Relaxed structures: P-3m1 Sc2C(0001) on I4/m Nb5Te4(110)

11 cells of Sc2C(0001) on 4 of Nb5Te4(110), with [5-4-10] along [1-13]; the film is strained by +4.7% and −2.1% in the plane and +0.4% along its normal. The learned potential PET-MAD placed the film on the substrate, for up to three pairs of terminations. DFT then relaxed up to 6 Å on each side of the interface, with the rest of the substrate held and the rest of the film rigid, and the same atoms of each slab alone.

The interface (33 C, 40 Nb, 66 Sc and 32 Te atoms), relaxed in r2SCAN+rVV10:
171
Lattice="5.527 7.309 0 -9.2116 7.309 0 0 0 40.96" pbc="T T F"
Te -1.842 1.659 6.61
Te -7.369 8.968 6.61
Te -3.685 8.968 6.61
Te 0 8.968 6.61
Nb -5.529 6.927 7.308
Nb -1.844 6.927 7.308
Nb 1.84 6.927 7.308
Nb -3.687 14.236 7.308
Te -3.686 4.812 7.372
Te -0.001 4.812 7.372
Te -5.528 12.121 7.372
Te -1.843 12.121 7.372
Nb 0 2.356 8.73
Nb -5.527 9.665 8.73
Nb -1.843 9.665 8.73
Nb 1.842 9.665 8.73
Nb -7.369 7.412 9.251
Nb -3.685 7.412 9.251
Nb 0 7.412 9.251
Nb 3.685 7.412 9.251
Nb -5.526 5.101 9.586
Nb -1.841 5.101 9.586
Nb 1.843 5.101 9.586
Nb -3.683 12.41 9.586
Te -1.842 2.594 10.888
Te 1.842 2.594 10.888
Te -3.684 9.903 10.888
Te 0 9.903 10.888
Nb 0 0.502 11.393
Nb -5.527 7.811 11.393
Nb -1.842 7.811 11.393
Nb 1.842 7.811 11.393
Te -3.685 5.667 11.674
Te 0 5.667 11.674
Te 3.685 5.667 11.674
Te -1.842 12.976 11.674
Te 0 1.642 13.924
Te -5.527 8.95 13.924
Te -1.842 8.95 13.924
Te 1.842 8.95 13.924
Nb -7.369 6.807 14.205
Nb -3.685 6.807 14.205
Nb 0 6.807 14.205
Nb 3.685 6.807 14.205
Te -5.528 4.697 14.666
Te 1.84 4.688 14.664
Te -1.85 4.678 14.787
Te -3.688 11.994 14.843
Nb -1.78 2.175 16.055
Nb -7.397 9.52 16.068
Nb -3.656 9.457 16.058
Nb -0.076 9.56 16.153
Nb -1.854 7.196 16.312
Nb -3.672 14.5 16.319
Nb -5.518 7.256 16.382
Nb 1.867 7.264 16.386
Nb -3.795 4.882 16.848
Nb 0.103 5.058 16.831
Nb 3.504 4.925 16.879
Nb -1.679 12.316 16.875
Te -5.597 9.72 18.34
Te 1.887 9.68 18.298
Te 0.036 2.722 18.355
Nb -0.281 7.775 18.409
Nb -3.283 8.015 18.446
Nb -7.723 7.692 18.526
Nb 4.05 7.718 18.479
Te -1.576 10.187 18.846
Te -3.726 12.657 18.829
Te -1.919 5.541 18.857
Te 1.853 5.926 19.016
Te -5.351 6.11 18.994
Sc -0.039 2.177 21.266
Sc -3.05 3.589 21.269
Sc 2.823 4.264 21.276
Sc -0.202 5.636 21.284
Sc -3.251 6.913 21.324
Sc 2.611 7.611 21.306
Sc -6.232 8.212 21.263
Sc -0.437 8.89 21.332
Sc -3.42 10.204 21.277
Sc -0.649 12.186 21.383
Sc -3.583 13.657 21.413
C 0.863 4.014 22.384
C -5.354 10.007 22.429
C 0.531 10.657 22.426
C -2.011 2.054 22.465
C -2.169 5.348 22.482
C 3.668 6.03 22.496
C -5.21 6.663 22.521
C 0.648 7.349 22.524
C -2.363 8.678 22.518
C -2.536 11.996 22.522
C -8.194 8.042 22.583
Sc -1.084 3.8 23.683
Sc -4.121 5.106 23.719
Sc 1.733 5.779 23.713
Sc -1.287 7.109 23.749
Sc -4.309 8.441 23.726
Sc 1.566 9.115 23.722
Sc -7.293 9.796 23.704
Sc -1.466 10.427 23.75
Sc -4.478 11.76 23.728
Sc -7.132 6.471 23.78
Sc 4.563 7.819 23.773
Sc -2.079 2.149 26.725
Sc 0.768 4.142 26.725
Sc -2.246 5.471 26.725
Sc 3.615 6.135 26.725
Sc -5.261 6.8 26.725
Sc 0.601 7.464 26.725
Sc -8.276 8.129 26.725
Sc -2.414 8.793 26.725
Sc -5.429 10.122 26.725
Sc 0.433 10.787 26.725
Sc -2.582 12.116 26.725
C 1.832 2.59 27.953
C -1.182 3.919 27.953
C -4.197 5.247 27.953
C 1.665 5.912 27.953
C -7.212 6.576 27.953
C -1.35 7.241 27.953
C 4.512 7.905 27.953
C -4.364 8.57 27.953
C 1.497 9.234 27.953
C -1.517 10.563 27.953
C -4.532 11.892 27.953
Sc -0.114 2.365 29.181
Sc -3.129 3.694 29.181
Sc 2.733 4.358 29.181
Sc -6.144 5.022 29.181
Sc -0.282 5.687 29.181
Sc -3.297 7.016 29.181
Sc 2.565 7.68 29.181
Sc -6.311 8.345 29.181
Sc -0.449 9.009 29.181
Sc -3.464 10.338 29.181
Sc -3.631 13.66 29.181
Sc 1.588 2.97 32.108
Sc -1.426 4.299 32.108
Sc -4.441 5.628 32.108
Sc 1.421 6.293 32.108
Sc -7.456 6.957 32.108
Sc -1.594 7.622 32.108
Sc 4.268 8.286 32.108
Sc -4.608 8.95 32.108
Sc 1.253 9.615 32.108
Sc -1.761 10.944 32.108
Sc -4.776 12.273 32.108
C -0.362 2.749 33.375
C -3.377 4.077 33.375
C 2.485 4.742 33.375
C -6.392 5.406 33.375
C -0.53 6.071 33.375
C -3.545 7.4 33.375
C 2.317 8.064 33.375
C -6.559 8.729 33.375
C -0.697 9.393 33.375
C -3.712 10.722 33.375
C -3.88 14.044 33.375
Sc 0.71 1.187 34.52
Sc -2.305 2.516 34.52
Sc 0.543 4.509 34.52
Sc -2.472 5.838 34.52
Sc 3.39 6.503 34.52
Sc -5.487 7.167 34.52
Sc 0.375 7.831 34.52
Sc -2.64 9.16 34.52
Sc -5.654 10.489 34.52
Sc 0.208 11.154 34.52
Sc -2.807 12.482 34.52

The strained slab of P-3m1 Sc2C(0001) alone (33 C and 66 Sc atoms), relaxed in r2SCAN+rVV10:
99
Lattice="5.527 7.309 0 -9.2116 7.309 0 0 0 26.88" pbc="T T F"
Sc -0.159 2.267 6.838
Sc -3.174 3.596 6.838
Sc 2.688 4.261 6.838
Sc -6.188 4.925 6.838
Sc -0.326 5.59 6.838
Sc -3.341 6.918 6.838
Sc 2.521 7.583 6.838
Sc -6.356 8.247 6.838
Sc -0.494 8.912 6.838
Sc -3.508 10.241 6.837
Sc -3.676 13.563 6.838
C -2.102 2.026 7.904
C 0.746 4.019 7.904
C -2.269 5.348 7.904
C 3.593 6.012 7.904
C -5.284 6.677 7.904
C 0.578 7.341 7.904
C -8.298 8.006 7.904
C -2.436 8.67 7.904
C -5.451 9.999 7.904
C 0.411 10.663 7.904
C -2.604 11.992 7.904
Sc 1.804 2.483 9.238
Sc -1.211 3.812 9.238
Sc -4.226 5.14 9.238
Sc 1.636 5.805 9.238
Sc -7.24 6.469 9.238
Sc -1.379 7.134 9.238
Sc 4.483 7.798 9.238
Sc -4.393 8.463 9.238
Sc 1.469 9.127 9.238
Sc -1.546 10.456 9.238
Sc -4.561 11.785 9.238
Sc -2.256 2.282 12.209
Sc 0.591 4.275 12.209
Sc -2.424 5.604 12.209
Sc 3.438 6.269 12.209
Sc -5.439 6.933 12.209
Sc 0.423 7.598 12.209
Sc -8.453 8.262 12.209
Sc -2.591 8.927 12.209
Sc -5.606 10.255 12.209
Sc 0.256 10.92 12.209
Sc -2.759 12.249 12.209
C 1.655 2.723 13.437
C -1.36 4.052 13.437
C -4.375 5.381 13.437
C 1.487 6.045 13.437
C -7.389 6.71 13.437
C -1.527 7.374 13.437
C 4.335 8.039 13.437
C -4.542 8.703 13.437
C 1.32 9.367 13.437
C -1.695 10.696 13.437
C -4.709 12.025 13.437
Sc -0.292 2.498 14.664
Sc -3.307 3.827 14.664
Sc 2.555 4.491 14.664
Sc -6.321 5.156 14.664
Sc -0.459 5.82 14.664
Sc -3.474 7.149 14.664
Sc 2.388 7.814 14.664
Sc -6.489 8.478 14.664
Sc -0.627 9.143 14.664
Sc -3.642 10.472 14.664
Sc -3.809 13.794 14.664
Sc 1.411 3.104 17.592
Sc -1.604 4.433 17.592
Sc -4.619 5.761 17.592
Sc 1.243 6.426 17.592
Sc -7.633 7.09 17.592
Sc -1.771 7.755 17.592
Sc 4.091 8.419 17.592
Sc -4.786 9.084 17.592
Sc 1.076 9.748 17.592
Sc -1.939 11.077 17.592
Sc -4.953 12.406 17.592
C -0.54 2.882 18.858
C -3.555 4.211 18.858
C 2.307 4.875 18.858
C -6.569 5.54 18.858
C -0.707 6.204 18.858
C 5.154 6.869 18.858
C -3.722 7.533 18.858
C 2.14 8.198 18.858
C -6.737 8.862 18.858
C -0.875 9.527 18.858
C -3.89 10.855 18.858
Sc 0.532 1.32 20.004
Sc -2.482 2.649 20.004
Sc 0.365 4.642 20.004
Sc -2.65 5.971 20.004
Sc 3.212 6.636 20.004
Sc -5.664 7.3 20.004
Sc 0.198 7.965 20.004
Sc -2.817 9.294 20.004
Sc -5.832 10.623 20.004
Sc 0.03 11.287 20.004
Sc -2.985 12.616 20.004
